Relaxed structures: Fm-3m Al(100) on Pnma Ru4Si3(001)

8 cells of Al(100) on 3 of Ru4Si3(001), with [001] along [010]; the film is strained by +0.7% and −2.5% in the plane and +1.1% along its normal. The learned potential PET-MAD placed the film on the substrate, for up to three pairs of terminations. DFT then relaxed up to 6 Å on each side of the interface, with the rest of the substrate held and the rest of the film rigid, and the same atoms of each slab alone.

The interface (Al48Ru48Si36), relaxed in r2SCAN+rVV10:
132
Lattice="4.0071 0 0 0 15.5168 0 0 0 40.96" pbc="T T F"
Ru 1 1.693 6.585
Si 1.004 4.391 6.558
Ru 1 6.865 6.585
Si 1.004 9.563 6.558
Ru 1 12.037 6.585
Si 1.004 14.735 6.558
Si 3.003 0.82 7.543
Si 3.003 5.992 7.543
Si 3.003 11.164 7.543
Ru 3.006 3.535 7.631
Ru 3.006 8.707 7.631
Ru 3.006 13.879 7.631
Si 1.002 2.562 8.791
Si 1.002 7.734 8.791
Si 1.002 12.906 8.791
Ru 1.001 5.17 8.907
Ru 1.001 10.343 8.907
Ru 1.001 15.515 8.907
Ru 3.006 1.77 9.847
Ru 3.006 6.943 9.847
Ru 3.006 12.115 9.847
Si 3.007 4.485 10.153
Si 3.007 9.657 10.153
Si 3.007 14.829 10.153
Ru 1.003 3.389 11.05
Ru 1.003 8.561 11.05
Ru 1.003 13.733 11.05
Ru 1.002 0.796 11.517
Ru 1.002 5.968 11.517
Ru 1.002 11.141 11.517
Si 3.005 1.945 12.308
Si 3.005 7.117 12.308
Si 3.005 12.289 12.308
Ru 3.005 4.352 12.746
Ru 3.005 9.524 12.746
Ru 3.005 14.696 12.746
Ru 1.002 2.539 13.728
Ru 1.002 7.711 13.728
Ru 1.002 12.883 13.728
Si 1.002 5.148 13.784
Si 1.002 10.32 13.784
Si 1.002 15.492 13.784
Ru 3.005 0.896 15.046
Si 3.005 3.367 14.977
Ru 3.005 6.068 15.046
Si 3.005 8.54 14.977
Ru 3.005 11.24 15.046
Si 3.005 13.712 14.977
Si 1.002 1.805 16.131
Ru 1.002 4.276 16.062
Si 1.002 6.977 16.131
Ru 1.002 9.448 16.062
Si 1.002 12.149 16.131
Ru 1.002 14.621 16.062
Si 3.005 0.029 17.289
Si 3.006 5.203 17.314
Si 3.006 10.336 17.334
Ru 3.005 2.639 17.361
Ru 3.005 7.807 17.403
Ru 3.006 12.945 17.362
Ru 1.002 0.827 18.341
Ru 1.002 5.994 18.366
Ru 1.002 11.144 18.373
Si 1.002 13.556 18.745
Si 1.002 3.233 18.757
Si 1.002 8.368 18.962
Ru 3.006 14.717 19.516
Ru 3.006 4.362 19.579
Ru 3.006 9.563 19.636
Ru 3.005 1.771 20.023
Ru 3.006 12.131 20.049
Ru 3.006 6.959 20.078
Si 1.002 0.648 20.814
Si 1.002 5.612 20.765
Si 1.002 10.998 20.883
Ru 1.002 13.825 21.198
Ru 1.002 3.296 21.277
Ru 1.002 8.653 21.442
Ru 3.005 0.039 22.188
Si 3.006 7.796 22.224
Si 3.005 13.078 22.153
Si 3.006 2.546 22.264
Ru 3.006 5.166 22.278
Ru 3.006 10.574 22.455
Al 1.002 6.605 23.283
Al 1.002 14.681 23.626
Al 1.002 3.739 23.694
Al 1.002 10.558 23.857
Al 3.006 1.079 24.408
Al 3.006 8.88 24.483
Al 3.006 12.304 24.463
Al 3.006 5.267 24.676
Al 3.006 3.023 26.239
Al 1.003 12.701 26.184
Al 3.006 14.598 26.239
Al 1.003 1.033 26.258
Al 1.003 8.921 26.311
Al 1.002 4.997 26.378
Al 3.006 7.026 26.498
Al 3.006 10.779 26.568
Al 1.003 3 28.307
Al 1.003 14.683 28.312
Al 3.006 1.081 28.369
Al 3.006 4.948 28.422
Al 1.003 6.926 28.402
Al 1.003 10.835 28.428
Al 3.006 12.787 28.389
Al 3.006 8.882 28.476
Al 1.003 1.106 30.439
Al 3.006 3.046 30.439
Al 1.003 4.985 30.439
Al 3.006 6.925 30.439
Al 1.003 8.864 30.439
Al 3.006 10.804 30.439
Al 1.003 12.744 30.439
Al 3.006 14.683 30.439
Al 3.006 1.106 32.467
Al 1.002 3.046 32.467
Al 3.006 4.985 32.467
Al 1.002 6.925 32.467
Al 3.006 8.864 32.467
Al 1.002 10.804 32.467
Al 3.006 12.744 32.467
Al 1.002 14.683 32.467
Al 1.004 1.105 34.511
Al 3.008 3.044 34.511
Al 1.004 4.984 34.511
Al 3.008 6.923 34.511
Al 1.004 8.863 34.511
Al 3.008 10.803 34.511
Al 1.004 12.742 34.511
Al 3.008 14.682 34.511

The strained slab of Fm-3m Al(100) alone (Al48), relaxed in r2SCAN+rVV10:
48
Lattice="4.0071 0 0 0 15.5168 0 0 0 24" pbc="T T F"
Al 3.01 1.112 6.913
Al 1.007 3.051 6.913
Al 3.01 4.991 6.913
Al 1.007 6.93 6.913
Al 3.01 8.87 6.913
Al 1.007 10.809 6.913
Al 3.01 12.749 6.913
Al 1.007 14.689 6.913
Al 1.004 1.112 8.956
Al 3.008 3.051 8.956
Al 1.004 4.991 8.956
Al 3.008 6.931 8.956
Al 1.004 8.87 8.956
Al 3.008 10.81 8.956
Al 1.004 12.749 8.956
Al 3.008 14.689 8.956
Al 3.007 1.111 10.984
Al 1.004 3.051 10.984
Al 3.007 4.991 10.984
Al 1.004 6.93 10.984
Al 3.007 8.87 10.984
Al 1.004 10.809 10.984
Al 3.007 12.749 10.984
Al 1.004 14.689 10.984
Al 1.004 1.112 13.015
Al 3.007 3.051 13.015
Al 1.004 4.991 13.015
Al 3.007 6.931 13.015
Al 1.004 8.87 13.015
Al 3.007 10.81 13.015
Al 1.004 12.749 13.015
Al 3.007 14.689 13.015
Al 3.006 1.112 15.043
Al 1.003 3.051 15.043
Al 3.006 4.991 15.043
Al 1.003 6.931 15.043
Al 3.006 8.87 15.043
Al 1.003 10.81 15.043
Al 3.006 12.749 15.043
Al 1.003 14.689 15.043
Al 1.005 1.11 17.087
Al 3.009 3.05 17.087
Al 1.005 4.989 17.087
Al 3.009 6.929 17.087
Al 1.005 8.869 17.087
Al 3.009 10.808 17.087
Al 1.005 12.748 17.087
Al 3.009 14.687 17.087

The interface (Al48Ru48Si36), relaxed in r2SCAN+rVV10:
132
Lattice="4.0071 0 0 0 15.5168 0 0 0 40.96" pbc="T T F"
Si 1.004 2.55 6.528
Si 1.004 7.722 6.528
Si 1.004 12.894 6.528
Ru 1.006 5.031 6.627
Ru 1.006 10.203 6.627
Ru 1.006 15.375 6.627
Ru 3.008 1.786 7.448
Ru 3.008 6.959 7.448
Ru 3.008 12.131 7.448
Si 3.011 4.556 7.902
Si 3.011 9.728 7.902
Si 3.011 14.901 7.902
Ru 1.004 3.359 8.777
Ru 1.004 8.531 8.777
Ru 1.004 13.703 8.777
Ru 1.003 0.775 9.196
Ru 1.003 5.948 9.196
Ru 1.003 11.12 9.196
Si 3.009 1.975 9.902
Si 3.009 7.147 9.902
Si 3.009 12.319 9.902
Ru 3.006 4.358 10.405
Ru 3.006 9.53 10.405
Ru 3.006 14.703 10.405
Ru 1.002 2.539 11.395
Ru 1.002 7.711 11.395
Ru 1.002 12.883 11.395
Si 1.002 5.148 11.451
Si 1.002 10.32 11.451
Si 1.002 15.492 11.451
Si 3.005 3.367 12.645
Si 3.005 8.54 12.645
Si 3.005 13.712 12.645
Ru 3.005 0.896 12.714
Ru 3.005 6.068 12.714
Ru 3.005 11.24 12.714
Ru 1.002 4.276 13.73
Ru 1.002 9.448 13.73
Ru 1.002 14.621 13.73
Si 1.002 1.805 13.799
Si 1.002 6.977 13.799
Si 1.002 12.149 13.799
Si 3.005 0.025 14.992
Ru 3.005 2.633 15.048
Si 3.005 5.197 14.992
Ru 3.005 7.806 15.048
Si 3.005 10.369 14.992
Ru 3.005 12.978 15.048
Ru 1.002 0.82 16.03
Ru 1.002 5.992 16.03
Ru 1.002 11.165 16.03
Si 1.002 3.227 16.468
Si 1.002 8.4 16.468
Si 1.002 13.572 16.468
Ru 3.005 4.376 17.259
Ru 3.005 9.548 17.259
Ru 3.005 14.721 17.259
Ru 3.006 1.799 17.729
Ru 3.006 12.121 17.722
Ru 3.006 6.959 17.757
Si 1.002 0.67 18.53
Si 1.002 5.826 18.499
Si 1.002 10.934 18.541
Ru 1.002 13.812 18.913
Ru 1.002 3.443 18.972
Ru 1.002 8.532 19.034
Ru 3.006 0.061 19.95
Ru 3.006 10.35 19.945
Si 3.006 13.001 19.902
Si 3.006 2.621 19.977
Ru 3.006 5.264 20.029
Si 3.006 7.789 20.066
Ru 1.002 12.079 21.119
Ru 1.002 1.685 21.247
Si 1.002 4.376 21.18
Si 1.003 9.612 21.246
Si 1.002 14.74 21.201
Ru 1.003 6.959 21.497
Si 3.006 11.334 22.133
Ru 3.006 13.826 22.244
Si 3.006 0.794 22.267
Ru 3.006 3.509 22.341
Si 3.007 5.956 22.281
Ru 3.007 8.919 22.504
Al 1.003 12.874 23.643
Al 1.003 2.054 23.664
Al 1.004 5.105 23.766
Al 1.004 8.893 24.017
Al 3.008 7.165 24.461
Al 3.008 10.695 24.501
Al 3.008 14.906 24.459
Al 3.007 3.413 24.755
Al 1.005 10.977 26.222
Al 1.005 7.156 26.318
Al 3.009 12.878 26.284
Al 1.005 14.808 26.317
Al 3.008 1.248 26.368
Al 1.004 3.238 26.455
Al 3.009 5.273 26.506
Al 3.009 9.04 26.562
Al 1.005 1.258 28.38
Al 1.005 5.183 28.444
Al 3.009 11.027 28.43
Al 1.005 12.925 28.356
Al 3.009 14.845 28.445
Al 3.009 3.22 28.484
Al 3.009 7.125 28.501
Al 1.005 9.07 28.456
Al 3.009 1.293 30.497
Al 1.005 3.232 30.497
Al 3.009 5.172 30.497
Al 1.005 7.111 30.497
Al 3.009 9.051 30.497
Al 1.005 10.991 30.497
Al 3.009 12.93 30.497
Al 1.005 14.87 30.497
Al 1.004 1.293 32.525
Al 3.008 3.232 32.525
Al 1.004 5.172 32.525
Al 3.008 7.111 32.525
Al 1.004 9.051 32.525
Al 3.008 10.991 32.525
Al 1.004 12.93 32.525
Al 3.008 14.87 32.525
Al 3.01 1.291 34.569
Al 1.007 3.231 34.569
Al 3.01 5.17 34.569
Al 1.007 7.11 34.569
Al 3.01 9.05 34.569
Al 1.007 10.989 34.569
Al 3.01 12.929 34.569
Al 1.007 14.868 34.569

The interface (Al48Ru48Si36), relaxed in r2SCAN+rVV10:
132
Lattice="4.0071 0 0 0 15.5168 0 0 0 40.96" pbc="T T F"
Ru 3.009 2.197 6.625
Ru 3.009 7.369 6.625
Ru 3.009 12.541 6.625
Si 3.006 4.885 6.709
Si 3.006 10.058 6.709
Si 3.006 15.23 6.709
Ru 1.008 3.312 7.412
Ru 1.008 8.485 7.412
Ru 1.008 13.657 7.412
Ru 1.002 0.66 7.848
Ru 1.002 5.832 7.848
Ru 1.002 11.005 7.848
Si 3.007 1.732 8.902
Si 3.007 6.904 8.902
Si 3.007 12.076 8.902
Ru 3.007 4.321 9.132
Ru 3.007 9.493 9.132
Ru 3.007 14.665 9.132
Ru 1.002 2.518 10.05
Ru 1.002 7.69 10.05
Ru 1.002 12.862 10.05
Si 1.003 5.127 10.152
Si 1.003 10.299 10.152
Si 1.003 15.472 10.152
Si 3.005 3.367 11.336
Si 3.005 8.54 11.336
Si 3.005 13.712 11.336
Ru 3.005 0.896 11.405
Ru 3.005 6.068 11.405
Ru 3.005 11.24 11.405
Ru 1.002 4.276 12.421
Ru 1.002 9.448 12.421
Ru 1.002 14.621 12.421
Si 1.002 1.805 12.49
Si 1.002 6.977 12.49
Si 1.002 12.149 12.49
Si 3.005 0.025 13.683
Ru 3.005 2.633 13.739
Si 3.005 5.197 13.683
Ru 3.005 7.806 13.739
Si 3.005 10.369 13.683
Ru 3.005 12.978 13.739
Ru 1.002 0.82 14.721
Ru 1.002 5.992 14.721
Ru 1.002 11.165 14.721
Si 1.002 3.227 15.159
Si 1.002 8.4 15.159
Si 1.002 13.572 15.159
Ru 3.005 4.376 15.95
Ru 3.005 9.548 15.95
Ru 3.005 14.721 15.95
Ru 3.005 1.79 16.431
Ru 3.005 6.962 16.431
Ru 3.005 12.134 16.431
Si 1.002 0.653 17.205
Si 1.002 5.816 17.231
Si 1.002 10.993 17.197
Ru 1.002 8.585 17.648
Ru 1.002 3.409 17.66
Ru 1.002 13.765 17.66
Ru 3.005 10.427 18.639
Ru 3.006 0.068 18.69
Si 3.005 2.65 18.714
Ru 3.005 5.214 18.68
Si 3.006 7.768 18.669
Si 3.005 12.956 18.676
Si 1.002 9.624 19.804
Si 1.002 4.416 19.896
Ru 1.002 6.86 19.934
Si 1.002 14.754 19.866
Ru 1.002 1.765 19.985
Ru 1.002 12.09 19.978
Ru 3.006 8.666 20.935
Si 3.006 0.804 21.022
Ru 3.006 13.819 21.044
Ru 3.006 3.553 21.101
Si 3.006 6.067 21.12
Si 3.006 11.183 21.075
Si 1.002 7.864 22.051
Si 1.002 2.617 22.182
Ru 1.002 10.303 22.209
Si 1.002 12.887 22.207
Ru 1.002 0.063 22.278
Ru 1.002 5.401 22.436
Al 3.006 1.587 23.605
Al 3.006 9.461 23.647
Al 3.006 14.077 23.554
Al 3.006 5.467 23.99
Al 1.003 3.677 24.431
Al 1.003 7.25 24.418
Al 1.003 11.507 24.368
Al 1.002 15.439 24.695
Al 3.007 7.528 26.148
Al 1.004 9.435 26.207
Al 3.007 11.35 26.239
Al 3.007 3.69 26.27
Al 1.003 13.312 26.33
Al 3.007 15.294 26.389
Al 1.003 1.801 26.454
Al 1.003 5.58 26.485
Al 3.007 9.466 28.295
Al 3.007 13.31 28.321
Al 3.007 1.726 28.378
Al 1.004 3.673 28.444
Al 3.007 5.611 28.386
Al 1.004 7.576 28.351
Al 1.004 11.376 28.376
Al 1.003 15.278 28.423
Al 1.004 1.713 30.427
Al 3.007 3.652 30.427
Al 1.004 5.592 30.427
Al 3.007 7.532 30.427
Al 1.004 9.471 30.427
Al 3.007 11.411 30.427
Al 1.004 13.35 30.427
Al 3.007 15.29 30.427
Al 3.006 1.713 32.455
Al 1.003 3.652 32.455
Al 3.006 5.592 32.455
Al 1.003 7.532 32.455
Al 3.006 9.471 32.455
Al 1.003 11.411 32.455
Al 3.006 13.35 32.455
Al 1.003 15.29 32.455
Al 1.005 1.711 34.499
Al 3.009 3.651 34.499
Al 1.005 5.591 34.499
Al 3.009 7.53 34.499
Al 1.005 9.47 34.499
Al 3.009 11.409 34.499
Al 1.005 13.349 34.499
Al 3.009 15.289 34.499
